Relaxed structures from a DFT study of an adatom of H on free-standing monolayer MoS2 (2H) under 2% biaxial tension

They can include metastable forms and reference structures, such as a clean host or a free molecule. Learned potentials proposed many of the starting structures, and made any amorphous part.

A slab (HMo36S72, charge +2, net moment 1 μB), relaxed in r2SCAN+rVV10:
109
Lattice="19.4144 0 0 -9.7072 16.8134 0 0 0 19" pbc="T T F"
S 0.012 1.872 7.336
S 3.24 1.87 7.333
S 6.472 1.869 7.325
S 9.706 1.87 7.325
S 12.939 1.87 7.333
S 16.167 1.873 7.336
S -1.618 4.663 7.331
S 1.622 4.67 7.327
S 4.856 4.669 7.325
S 8.089 4.669 7.324
S 11.323 4.669 7.325
S 14.556 4.67 7.327
S -3.237 7.469 7.325
S 0.001 7.469 7.325
S 3.238 7.471 7.325
S 6.473 7.47 7.325
S 9.706 7.47 7.325
S 12.941 7.47 7.324
S -4.857 10.274 7.325
S -1.618 10.274 7.324
S 1.621 10.275 7.325
S 4.855 10.27 7.328
S 8.089 10.269 7.333
S 11.323 10.27 7.327
S -6.477 13.08 7.332
S -3.238 13.079 7.325
S 0.002 13.079 7.325
S 3.241 13.08 7.332
S 6.473 13.064 7.336
S 9.706 13.064 7.336
S -8.079 15.886 7.336
S -4.851 15.882 7.327
S -1.618 15.881 7.325
S 1.615 15.882 7.327
S 4.844 15.886 7.336
S 8.09 15.879 7.402
Mo 0.053 0.03 8.888
Mo 3.248 0.001 8.871
Mo 6.474 0.002 8.861
Mo 9.704 0.002 8.861
Mo 12.931 0.001 8.871
Mo 16.126 0.03 8.888
Mo 1.626 2.811 8.871
Mo 4.859 2.805 8.863
Mo 8.089 2.803 8.86
Mo 11.319 2.805 8.863
Mo 14.553 2.811 8.871
Mo 17.797 2.798 8.871
Mo 0.003 5.603 8.862
Mo 3.24 5.604 8.861
Mo 6.473 5.603 8.86
Mo 9.706 5.603 8.86
Mo 12.939 5.604 8.861
Mo 16.176 5.603 8.862
Mo -1.618 8.404 8.858
Mo 1.619 8.405 8.859
Mo 4.855 8.402 8.861
Mo 8.089 8.399 8.863
Mo 11.324 8.402 8.861
Mo 14.559 8.405 8.859
Mo -3.237 11.209 8.858
Mo 0.001 11.209 8.858
Mo 3.238 11.206 8.862
Mo 6.467 11.196 8.871
Mo 9.712 11.196 8.871
Mo 12.94 11.206 8.862
Mo 8.089 13.95 8.889
Mo -4.853 14.013 8.862
Mo -1.618 14.012 8.859
Mo 1.617 14.014 8.862
Mo 4.857 14.012 8.871
Mo 11.322 14.012 8.871
S 8.09 15.879 10.319
S 0.016 1.895 10.415
S 3.249 1.875 10.403
S 6.476 1.87 10.396
S 9.703 1.87 10.396
S 12.93 1.875 10.403
S 16.162 1.895 10.415
S -1.618 4.673 10.398
S 1.624 4.68 10.4
S 4.858 4.672 10.396
S 8.089 4.669 10.394
S 11.321 4.672 10.396
S 14.554 4.68 10.4
S -3.237 7.472 10.393
S 0 7.472 10.393
S 3.236 7.471 10.394
S 6.471 7.467 10.397
S 9.707 7.467 10.396
S 12.942 7.471 10.394
S -4.853 10.273 10.393
S -1.618 10.274 10.39
S 1.617 10.273 10.393
S 4.847 10.263 10.401
S 8.089 10.259 10.404
S 11.331 10.263 10.401
S 6.456 13.049 10.416
S 9.723 13.048 10.415
S -6.469 13.075 10.398
S -3.235 13.076 10.393
S -0.001 13.076 10.393
S 3.233 13.075 10.399
S -8.058 15.879 10.416
S -4.841 15.879 10.4
S -1.618 15.88 10.394
S 1.605 15.879 10.401
S 4.822 15.879 10.415
H 8.091 15.879 11.676

A slab (HMo36S72, charge +1), relaxed in r2SCAN+rVV10:
109
Lattice="19.4144 0 0 -9.7072 16.8134 0 0 0 19" pbc="T T F"
S -0.012 1.876 7.34
S 3.249 1.876 7.34
S 6.478 1.871 7.339
S 9.71 1.87 7.331
S 12.942 1.87 7.331
S 16.173 1.872 7.339
S -1.622 4.673 7.334
S 1.618 4.667 7.337
S 4.859 4.673 7.333
S 8.093 4.67 7.331
S 11.326 4.67 7.33
S 14.558 4.671 7.331
S -3.236 7.472 7.331
S 0 7.471 7.331
S 3.237 7.471 7.33
S 6.473 7.471 7.33
S 9.709 7.469 7.33
S 12.943 7.469 7.331
S -4.852 10.269 7.334
S -1.619 10.275 7.331
S 1.618 10.275 7.33
S 4.856 10.275 7.33
S 8.09 10.269 7.333
S 11.326 10.267 7.338
S -6.47 13.062 7.34
S -3.238 13.078 7.338
S 0 13.078 7.331
S 3.237 13.078 7.331
S 6.475 13.078 7.337
S 9.707 13.062 7.34
S -4.84 15.886 7.34
S -1.612 15.882 7.334
S 1.618 15.88 7.331
S 4.849 15.882 7.334
S 8.076 15.886 7.34
S -8.089 15.879 7.401
Mo 3.289 0.031 8.891
Mo 6.486 0.001 8.878
Mo 9.712 0.002 8.87
Mo 12.94 0.003 8.87
Mo 16.165 0.001 8.878
Mo 19.362 0.03 8.89
Mo -1.625 2.813 8.878
Mo 1.618 2.8 8.877
Mo 4.862 2.813 8.877
Mo 8.096 2.805 8.871
Mo 11.326 2.803 8.869
Mo 14.555 2.806 8.871
Mo -0.002 5.605 8.87
Mo 3.239 5.605 8.87
Mo 6.477 5.606 8.869
Mo 9.709 5.603 8.868
Mo 12.942 5.603 8.868
Mo 16.175 5.606 8.869
Mo -1.618 8.406 8.868
Mo 1.619 8.406 8.867
Mo 4.855 8.406 8.867
Mo 8.091 8.402 8.868
Mo 11.326 8.399 8.871
Mo 14.561 8.402 8.869
Mo -6.465 11.196 8.877
Mo -3.236 11.205 8.87
Mo 0 11.209 8.867
Mo 3.237 11.209 8.867
Mo 6.473 11.205 8.87
Mo 9.702 11.196 8.877
Mo 11.325 13.95 8.89
Mo -4.854 14.012 8.877
Mo -1.615 14.013 8.871
Mo 1.618 14.012 8.868
Mo 4.852 14.013 8.87
Mo 8.091 14.012 8.876
S -8.09 15.879 10.313
S -0.016 1.895 10.42
S 3.253 1.895 10.42
S 6.486 1.876 10.412
S 9.713 1.87 10.408
S 12.939 1.87 10.408
S 16.166 1.876 10.412
S -1.624 4.682 10.41
S 1.619 4.675 10.407
S 4.861 4.682 10.409
S 8.094 4.673 10.407
S 11.326 4.67 10.406
S 14.557 4.673 10.407
S -3.235 7.472 10.406
S 0.001 7.474 10.405
S 3.237 7.474 10.404
S 6.472 7.472 10.405
S 9.707 7.467 10.407
S 12.944 7.467 10.407
S -4.846 10.263 10.41
S -1.616 10.273 10.405
S 1.619 10.274 10.403
S 4.853 10.273 10.404
S 8.083 10.262 10.409
S 11.325 10.259 10.411
S -6.456 13.049 10.42
S 9.692 13.049 10.42
S -3.231 13.074 10.407
S 0.002 13.076 10.405
S 3.235 13.076 10.405
S 6.468 13.074 10.407
S -4.822 15.879 10.421
S -1.604 15.879 10.41
S 1.619 15.879 10.406
S 4.84 15.879 10.41
S 8.058 15.879 10.42
H -8.091 15.879 11.67

A slab (HMo36S72, net moment 1 μB), relaxed in r2SCAN+rVV10:
109
Lattice="19.4144 0 0 -9.7072 16.8134 0 0 0 19" pbc="T T F"
S -0.005 1.853 7.438
S 3.236 1.905 7.371
S 6.478 1.872 7.385
S 9.714 1.868 7.391
S 12.948 1.869 7.401
S 16.182 1.868 7.416
S -1.618 4.665 7.417
S 1.611 4.668 7.41
S 4.855 4.685 7.388
S 8.094 4.675 7.391
S 11.329 4.672 7.399
S 14.564 4.67 7.408
S -3.236 7.471 7.411
S -0.003 7.471 7.408
S 3.232 7.474 7.399
S 6.472 7.477 7.395
S 9.711 7.475 7.401
S 12.945 7.474 7.408
S -4.858 10.276 7.417
S -1.621 10.272 7.408
S 1.616 10.273 7.402
S 4.853 10.275 7.4
S 8.091 10.275 7.405
S 11.328 10.277 7.416
S -6.487 13.08 7.438
S -3.24 13.071 7.41
S 0 13.072 7.4
S 3.236 13.075 7.4
S 6.473 13.078 7.408
S 9.713 13.079 7.431
S -4.821 15.86 7.371
S -1.604 15.872 7.389
S 1.623 15.876 7.396
S 4.855 15.879 7.405
S 8.094 15.883 7.431
S -8.093 15.876 7.483
Mo 3.303 0.037 8.867
Mo 9.712 -0.001 8.928
Mo 12.941 -0.001 8.937
Mo 4.86 2.817 8.919
Mo 8.094 2.804 8.923
Mo 11.326 2.802 8.933
Mo 14.559 2.802 8.945
Mo -3.237 5.604 8.948
Mo 0 5.606 8.948
Mo 3.238 5.607 8.935
Mo 6.474 5.608 8.928
Mo 9.708 5.604 8.933
Mo 12.943 5.604 8.941
Mo -4.854 8.405 8.948
Mo -1.617 8.406 8.946
Mo 1.618 8.407 8.939
Mo 4.853 8.407 8.934
Mo 8.088 8.404 8.937
Mo 11.325 8.404 8.945
Mo -3.234 11.207 8.948
Mo 0 11.208 8.94
Mo 3.235 11.208 8.936
Mo 6.468 11.206 8.94
Mo -1.614 14.011 8.935
Mo 1.618 14.009 8.934
Mo 4.85 14.009 8.94
Mo -3.22 16.81 8.919
Mo 16.167 0 8.953
Mo 1.617 2.804 8.952
Mo 17.794 2.802 8.961
Mo 9.702 11.197 8.953
Mo 12.942 11.205 8.961
Mo -4.852 14.009 8.952
Mo 8.08 14.005 8.957
Mo 11.311 13.989 9.001
Mo 9.682 16.811 9
S 0 1.888 10.504
S 3.254 1.867 10.455
S 6.476 1.87 10.452
S 9.706 1.868 10.464
S 12.936 1.867 10.474
S 16.167 1.87 10.49
S -1.619 4.677 10.488
S 1.625 4.676 10.48
S 4.86 4.673 10.465
S 8.089 4.668 10.464
S 11.322 4.668 10.472
S 14.557 4.67 10.481
S -3.235 7.472 10.483
S 0.003 7.475 10.481
S 3.238 7.473 10.473
S 6.47 7.47 10.469
S 9.703 7.467 10.474
S 12.942 7.468 10.481
S -4.848 10.269 10.488
S -1.613 10.275 10.481
S 1.619 10.275 10.475
S 4.85 10.271 10.473
S 8.078 10.262 10.479
S 11.322 10.263 10.49
S 9.681 13.044 10.5
S -6.453 13.066 10.504
S -3.227 13.079 10.48
S 0.002 13.078 10.473
S 3.231 13.074 10.473
S 6.457 13.069 10.483
S -4.845 15.895 10.456
S -1.612 15.883 10.465
S 1.615 15.878 10.47
S 4.838 15.875 10.48
S 8.049 15.872 10.5
S -8.211 15.809 10.655
H 10.35 15.324 11.629

A slab (HMo36S72, net moment 1 μB), relaxed in r2SCAN+rVV10:
109
Lattice="19.4144 0 0 -9.7072 16.8134 0 0 0 19" pbc="T T F"
S 6.475 1.87 7.346
S 9.704 1.87 7.346
S -1.618 4.673 7.35
S 1.624 4.676 7.348
S 4.857 4.672 7.345
S 8.09 4.67 7.345
S 11.322 4.672 7.345
S 14.555 4.676 7.349
S -3.236 7.474 7.344
S 0 7.474 7.344
S 3.237 7.472 7.345
S 6.473 7.47 7.345
S 9.706 7.469 7.345
S 12.942 7.472 7.345
S -4.853 10.274 7.344
S -1.618 10.274 7.343
S 1.618 10.274 7.344
S 4.85 10.268 7.347
S 11.329 10.268 7.347
S -3.234 13.077 7.344
S -0.001 13.077 7.344
S 6.467 13.058 7.35
S 9.712 13.059 7.35
S -4.844 15.88 7.346
S -1.618 15.878 7.344
S 1.609 15.88 7.346
S 0.013 1.884 7.353
S 3.245 1.871 7.352
S 12.934 1.87 7.352
S 16.167 1.883 7.352
S 8.089 10.266 7.353
S -6.47 13.075 7.35
S 3.235 13.075 7.35
S -8.068 15.883 7.352
S 4.832 15.883 7.352
S 8.09 15.879 7.417
Mo 0.066 0.035 8.896
Mo 3.257 0 8.887
Mo 6.478 0 8.881
Mo 9.701 0 8.881
Mo 12.922 0 8.887
Mo 16.113 0.035 8.896
Mo -1.618 2.81 8.886
Mo 1.63 2.813 8.888
Mo 4.861 2.806 8.883
Mo 8.09 2.804 8.881
Mo 11.318 2.806 8.883
Mo 14.549 2.813 8.888
Mo -3.236 5.609 8.881
Mo 0.001 5.61 8.881
Mo 3.241 5.608 8.881
Mo 6.473 5.604 8.881
Mo 9.706 5.604 8.881
Mo 12.938 5.608 8.881
Mo -4.854 8.407 8.879
Mo -1.618 8.408 8.879
Mo 1.618 8.407 8.879
Mo 4.854 8.402 8.881
Mo 8.089 8.398 8.883
Mo 11.325 8.402 8.881
Mo -6.468 11.204 8.881
Mo -3.235 11.208 8.878
Mo 0 11.208 8.878
Mo 3.233 11.204 8.881
Mo 6.463 11.194 8.888
Mo 9.715 11.195 8.888
Mo 8.089 13.936 8.896
Mo -8.088 14.007 8.886
Mo -4.848 14.012 8.881
Mo -1.618 14.011 8.879
Mo 1.613 14.012 8.881
Mo 4.853 14.007 8.886
S 8.089 15.878 10.302
S 0.015 1.898 10.425
S 3.251 1.874 10.42
S 6.477 1.87 10.416
S 9.702 1.87 10.416
S 12.928 1.873 10.42
S 16.164 1.898 10.425
S -1.618 4.679 10.416
S 1.625 4.683 10.417
S 4.857 4.674 10.417
S 8.09 4.67 10.416
S 11.322 4.674 10.417
S 14.554 4.683 10.417
S -3.235 7.477 10.414
S 0 7.477 10.414
S 3.236 7.473 10.415
S 6.472 7.468 10.417
S 9.707 7.468 10.417
S 12.943 7.473 10.415
S -4.851 10.273 10.415
S -1.618 10.275 10.413
S 1.615 10.273 10.415
S 4.844 10.263 10.419
S 8.089 10.259 10.419
S 11.335 10.263 10.418
S 6.455 13.049 10.428
S 9.724 13.049 10.428
S -6.465 13.072 10.415
S -3.232 13.075 10.414
S -0.003 13.075 10.414
S 3.23 13.072 10.414
S -8.053 15.878 10.425
S -4.837 15.878 10.419
S -1.618 15.877 10.416
S 1.602 15.878 10.419
S 4.818 15.878 10.425
H 8.088 15.869 11.657

A slab (HMo36S72, net moment 1 μB), relaxed in r2SCAN+rVV10:
109
Lattice="19.4144 0 0 -9.7072 16.8134 0 0 0 19" pbc="T T F"
S 0.005 1.914 7.701
S 6.466 1.868 7.749
S 9.701 1.869 7.727
S 12.936 1.869 7.715
S 16.172 1.872 7.711
S -1.619 4.687 7.714
S 1.629 4.669 7.741
S 4.854 4.663 7.748
S 8.086 4.67 7.736
S 11.32 4.673 7.723
S 14.556 4.676 7.715
S -3.236 7.479 7.72
S 0.004 7.475 7.726
S 3.24 7.472 7.736
S 6.473 7.472 7.74
S 9.705 7.475 7.735
S 12.939 7.477 7.727
S -4.854 10.278 7.733
S -1.618 10.278 7.727
S 1.62 10.274 7.728
S 4.857 10.272 7.736
S 8.095 10.278 7.748
S 11.322 10.279 7.749
S -3.245 13.082 7.745
S -0.003 13.076 7.727
S 3.236 13.072 7.726
S 6.478 13.068 7.741
S -1.621 15.878 7.734
S 1.612 15.876 7.72
S 4.839 15.872 7.714
S 8.052 15.852 7.701
S 3.242 1.845 7.781
S -6.483 13.086 7.778
S 9.731 13.083 7.781
S -8.082 15.875 7.85
S -4.868 15.885 7.778
Mo 19.337 0.045 9.186
Mo -1.626 2.821 9.245
Mo 14.555 2.805 9.247
Mo 6.452 16.811 9.245
Mo 6.488 0 9.286
Mo 9.711 -0.001 9.263
Mo 12.937 -0.001 9.253
Mo 1.625 2.81 9.287
Mo 4.858 2.804 9.298
Mo 8.093 2.803 9.273
Mo 11.324 2.803 9.257
Mo -3.238 5.61 9.252
Mo -0.001 5.609 9.262
Mo 3.237 5.61 9.278
Mo 6.473 5.605 9.277
Mo 9.708 5.604 9.267
Mo 12.942 5.605 9.257
Mo -4.852 8.404 9.262
Mo -1.617 8.408 9.26
Mo 1.618 8.408 9.266
Mo 4.853 8.407 9.274
Mo 8.09 8.405 9.277
Mo 11.325 8.403 9.273
Mo -6.464 11.194 9.286
Mo -3.232 11.206 9.27
Mo 0.001 11.208 9.263
Mo 3.235 11.208 9.267
Mo 6.467 11.205 9.278
Mo 9.708 11.204 9.298
Mo -4.846 14.006 9.302
Mo -1.613 14.009 9.271
Mo 1.617 14.01 9.26
Mo 4.849 14.01 9.263
Mo 8.086 14.001 9.288
Mo 3.266 0.008 9.361
Mo 11.333 13.981 9.361
S -0.018 1.88 10.783
S 3.24 1.9 10.849
S 6.489 1.872 10.822
S 9.716 1.868 10.8
S 12.944 1.869 10.788
S 16.172 1.872 10.776
S -1.627 4.677 10.791
S 1.612 4.685 10.811
S 4.857 4.682 10.819
S 8.096 4.671 10.809
S 11.329 4.668 10.796
S 14.561 4.669 10.788
S -3.234 7.47 10.794
S -0.003 7.475 10.799
S 3.233 7.479 10.81
S 6.471 7.473 10.812
S 9.709 7.466 10.808
S 12.948 7.465 10.8
S -4.839 10.257 10.809
S -1.612 10.27 10.801
S 1.616 10.275 10.802
S 4.847 10.274 10.81
S 8.081 10.266 10.819
S 11.33 10.257 10.822
S -6.434 13.02 10.847
S -3.217 13.066 10.817
S 0.007 13.074 10.801
S 3.233 13.078 10.8
S 6.457 13.075 10.811
S 9.682 13.058 10.85
S -4.786 15.875 10.848
S -1.595 15.876 10.809
S 1.621 15.879 10.795
S 4.844 15.884 10.791
S 8.071 15.889 10.783
S -7.774 15.697 11.157
H -8.946 16.374 11.299

A slab (HMo36S72, charge +1), relaxed in HSE06:
109
Lattice="19.28 0 0 -9.64 16.697 0 0 0 19" pbc="T T F"
S 9.643 1.856 7.345
S 12.851 1.857 7.346
S -1.612 4.642 7.347
S 1.606 4.635 7.348
S 4.825 4.642 7.343
S 8.037 4.637 7.342
S 11.248 4.637 7.344
S 14.457 4.638 7.346
S -3.214 7.42 7.344
S -0.001 7.42 7.344
S 3.213 7.42 7.341
S 6.427 7.42 7.339
S 9.642 7.417 7.341
S 12.854 7.417 7.343
S -4.818 10.197 7.346
S -1.608 10.204 7.345
S 1.606 10.204 7.343
S 4.82 10.204 7.341
S 8.032 10.197 7.342
S 11.247 10.196 7.348
S 0 12.988 7.346
S 3.213 12.988 7.344
S 6.428 12.989 7.348
S 9.639 12.971 7.349
S -1.6 15.771 7.348
S 1.607 15.77 7.346
S 4.813 15.772 7.348
S -0.014 1.864 7.352
S 3.226 1.864 7.351
S 6.433 1.858 7.35
S 16.06 1.859 7.353
S -6.425 12.971 7.351
S -3.215 12.988 7.351
S -8.034 15.77 7.412
S -4.806 15.776 7.352
S 8.018 15.777 7.352
Mo 3.265 0.03 8.894
Mo 6.441 0 8.882
Mo 9.644 0.002 8.876
Mo 12.85 0.002 8.876
Mo 16.052 0.001 8.883
Mo 19.228 0.03 8.895
Mo -1.614 2.795 8.883
Mo 1.607 2.781 8.88
Mo 4.828 2.795 8.879
Mo 8.04 2.786 8.875
Mo 11.247 2.784 8.875
Mo 14.454 2.787 8.878
Mo -0.003 5.567 8.874
Mo 3.217 5.567 8.872
Mo 6.431 5.567 8.87
Mo 9.641 5.565 8.871
Mo 12.852 5.565 8.874
Mo 16.063 5.568 8.875
Mo -1.607 8.348 8.873
Mo 1.607 8.348 8.871
Mo 4.821 8.348 8.869
Mo 8.033 8.344 8.869
Mo 11.247 8.341 8.873
Mo 14.46 8.344 8.874
Mo -6.42 11.119 8.88
Mo -3.214 11.128 8.876
Mo -0.001 11.132 8.873
Mo 3.214 11.132 8.871
Mo 6.427 11.128 8.871
Mo 9.633 11.118 8.878
Mo -4.822 13.915 8.881
Mo -1.604 13.916 8.877
Mo 1.606 13.914 8.875
Mo 4.817 13.916 8.875
Mo 8.034 13.915 8.879
Mo 11.246 13.853 8.892
S -8.033 15.769 10.309
S -0.016 1.884 10.417
S 3.231 1.884 10.415
S 6.439 1.863 10.407
S 9.644 1.858 10.405
S 12.849 1.858 10.406
S 16.054 1.863 10.409
S 1.608 4.643 10.402
S 8.037 4.642 10.402
S 11.246 4.639 10.402
S 14.456 4.642 10.405
S -1.612 4.651 10.407
S 4.827 4.651 10.403
S -3.213 7.421 10.403
S 0.001 7.423 10.402
S 3.215 7.422 10.399
S 6.427 7.421 10.398
S 9.639 7.416 10.401
S 12.853 7.417 10.403
S -4.814 10.192 10.406
S -1.605 10.203 10.403
S 1.607 10.203 10.4
S 4.819 10.202 10.399
S 8.026 10.191 10.402
S 11.246 10.188 10.405
S -6.411 12.957 10.415
S -3.21 12.984 10.404
S 0.002 12.985 10.404
S 3.212 12.985 10.403
S 6.423 12.983 10.401
S 9.623 12.957 10.413
S -4.787 15.769 10.416
S -1.593 15.769 10.408
S 1.607 15.769 10.405
S 4.806 15.768 10.408
S 8 15.768 10.416
H -8.032 15.771 11.661

A slab (HMo36S72, net moment 1 μB), relaxed in HSE06:
109
Lattice="19.28 0 0 -9.64 16.697 0 0 0 19" pbc="T T F"
S 0.013 1.872 7.367
S 3.225 1.856 7.365
S 6.431 1.857 7.358
S 9.636 1.857 7.358
S 12.842 1.856 7.365
S 16.054 1.872 7.367
S -1.607 4.642 7.362
S 1.613 4.644 7.361
S 4.823 4.64 7.357
S 8.033 4.637 7.356
S 11.244 4.64 7.357
S 14.453 4.644 7.361
S -3.213 7.424 7.356
S 0 7.424 7.356
S 3.215 7.421 7.356
S 6.428 7.418 7.357
S 9.638 7.418 7.357
S 12.852 7.421 7.356
S -4.819 10.202 7.355
S -1.607 10.203 7.354
S 1.606 10.202 7.355
S 4.815 10.197 7.359
S 8.033 10.195 7.366
S 11.251 10.197 7.359
S -6.425 12.983 7.363
S -3.211 12.985 7.356
S -0.002 12.985 7.356
S 3.211 12.983 7.363
S 6.422 12.968 7.363
S 9.645 12.967 7.363
S -8.006 15.772 7.365
S -4.808 15.768 7.357
S -1.607 15.766 7.355
S 1.594 15.768 7.357
S 4.793 15.772 7.365
S 8.033 15.771 7.437
Mo 0.075 0.034 8.902
Mo 15.992 0.034 8.902
Mo -1.607 2.795 8.891
Mo 1.622 2.794 8.892
Mo 4.828 2.787 8.886
Mo 8.033 2.784 8.884
Mo 11.239 2.787 8.886
Mo 14.445 2.794 8.892
Mo -3.213 5.573 8.885
Mo 0 5.573 8.885
Mo 3.219 5.571 8.885
Mo 6.428 5.565 8.884
Mo 9.638 5.565 8.884
Mo 12.848 5.571 8.885
Mo -4.82 8.35 8.883
Mo 1.607 8.35 8.883
Mo 4.82 8.344 8.885
Mo 8.033 8.34 8.887
Mo 11.246 8.344 8.885
Mo -1.607 8.352 8.882
Mo -6.422 11.125 8.885
Mo -3.212 11.13 8.882
Mo -0.001 11.13 8.882
Mo 3.208 11.125 8.885
Mo 6.417 11.117 8.892
Mo 9.65 11.117 8.892
Mo 8.034 13.837 8.903
Mo -8.031 13.907 8.891
Mo -4.813 13.914 8.885
Mo -1.607 13.912 8.883
Mo 1.599 13.914 8.885
Mo 4.818 13.907 8.891
Mo -6.4 16.694 8.892
Mo -3.206 16.695 8.884
Mo -0.007 16.695 8.884
Mo 3.187 16.694 8.892
S 8.033 15.771 10.296
S 0.017 1.889 10.421
S 3.231 1.859 10.415
S 6.433 1.856 10.412
S 9.634 1.856 10.411
S 12.836 1.859 10.415
S 16.05 1.889 10.421
S -1.607 4.649 10.412
S 4.824 4.642 10.412
S 8.033 4.637 10.411
S 11.243 4.642 10.412
S 1.615 4.652 10.412
S 14.452 4.652 10.412
S -3.213 7.427 10.41
S -0.001 7.427 10.41
S 3.213 7.421 10.411
S 6.427 7.416 10.413
S 9.64 7.416 10.413
S 12.853 7.421 10.411
S -4.816 10.202 10.411
S -1.607 10.204 10.409
S 1.603 10.202 10.411
S 4.809 10.191 10.415
S 8.033 10.188 10.414
S 11.258 10.191 10.415
S -6.418 12.979 10.411
S -3.209 12.983 10.41
S -0.004 12.983 10.41
S 3.205 12.98 10.411
S 6.409 12.957 10.426
S 9.658 12.956 10.426
S -7.99 15.766 10.422
S -4.8 15.766 10.416
S -1.607 15.765 10.412
S 1.587 15.766 10.416
S 4.777 15.766 10.422
H 8.033 15.759 11.646

A slab (HMo36S72, charge -1), relaxed in r2SCAN+rVV10:
109
Lattice="19.4144 0 0 -9.7072 16.8134 0 0 0 19" pbc="T T F"
S 3.235 1.914 7.365
S 6.481 1.873 7.392
S 9.718 1.867 7.409
S 12.951 1.867 7.427
S 16.188 1.864 7.444
S -1.614 4.657 7.447
S 1.612 4.671 7.425
S 4.855 4.688 7.402
S 8.095 4.679 7.41
S 11.332 4.674 7.424
S 14.567 4.669 7.437
S -3.236 7.472 7.44
S -0.003 7.47 7.434
S 3.231 7.478 7.421
S 6.471 7.479 7.419
S 9.711 7.481 7.428
S 12.946 7.479 7.438
S -4.863 10.285 7.447
S -1.62 10.271 7.434
S 1.615 10.272 7.426
S 4.851 10.275 7.426
S 8.087 10.278 7.433
S 11.327 10.285 7.446
S -3.235 13.069 7.424
S 0.004 13.068 7.42
S 3.236 13.072 7.425
S 6.47 13.075 7.437
S -4.81 15.853 7.364
S -1.601 15.87 7.402
S 1.623 15.874 7.418
S 4.855 15.875 7.432
S 0 1.839 7.468
S -6.497 13.092 7.47
S 9.712 13.088 7.472
S -8.117 15.863 7.487
S 8.099 15.877 7.469
Mo 3.293 0.027 8.815
Mo 4.856 2.812 8.92
Mo 8.094 2.804 8.935
Mo 6.471 5.607 8.946
Mo -3.225 16.808 8.921
Mo 0.003 16.811 8.946
Mo 1.635 2.805 8.959
Mo 11.327 2.801 8.955
Mo 14.562 2.799 8.972
Mo 17.797 2.793 8.99
Mo -3.233 5.603 8.976
Mo 0.006 5.605 8.971
Mo 3.237 5.608 8.951
Mo 9.708 5.606 8.955
Mo 12.945 5.605 8.967
Mo -4.853 8.409 8.976
Mo -1.616 8.406 8.973
Mo 1.618 8.407 8.964
Mo 4.851 8.406 8.958
Mo 8.084 8.405 8.962
Mo 11.324 8.41 8.973
Mo -3.231 11.212 8.971
Mo 0.001 11.207 8.963
Mo 3.232 11.205 8.962
Mo 6.462 11.204 8.969
Mo 9.697 11.197 8.981
Mo 12.936 11.214 8.991
Mo -4.838 14.025 8.957
Mo -1.612 14.008 8.95
Mo 1.616 14.007 8.957
Mo 4.845 14.005 8.968
Mo 8.068 13.999 8.992
Mo 3.231 16.809 8.961
Mo 6.455 16.81 8.979
Mo 9.695 16.786 9.05
Mo 11.295 14.018 9.053
S 3.252 1.822 10.447
S -4.882 15.913 10.449
S 0.018 1.888 10.526
S 6.468 1.865 10.454
S 9.7 1.867 10.48
S 12.935 1.865 10.497
S 16.17 1.865 10.518
S -1.612 4.672 10.512
S 1.633 4.667 10.495
S 4.855 4.662 10.478
S 8.086 4.664 10.48
S 11.32 4.667 10.494
S 14.559 4.669 10.506
S -3.234 7.473 10.51
S 0.005 7.473 10.506
S 3.237 7.468 10.494
S 6.466 7.465 10.491
S 9.701 7.467 10.498
S 12.942 7.471 10.507
S -4.848 10.279 10.512
S -1.613 10.277 10.506
S 1.617 10.273 10.5
S 4.845 10.267 10.499
S 8.073 10.26 10.508
S 11.319 10.269 10.519
S 9.669 13.042 10.536
S -6.443 13.084 10.526
S -3.229 13.09 10.494
S -0.001 13.079 10.493
S 3.225 13.072 10.498
S 6.447 13.063 10.516
S -1.622 15.883 10.478
S 1.609 15.877 10.491
S 4.833 15.872 10.507
S 8.039 15.865 10.535
S -8.277 15.774 10.783
H 10.171 15.226 11.636
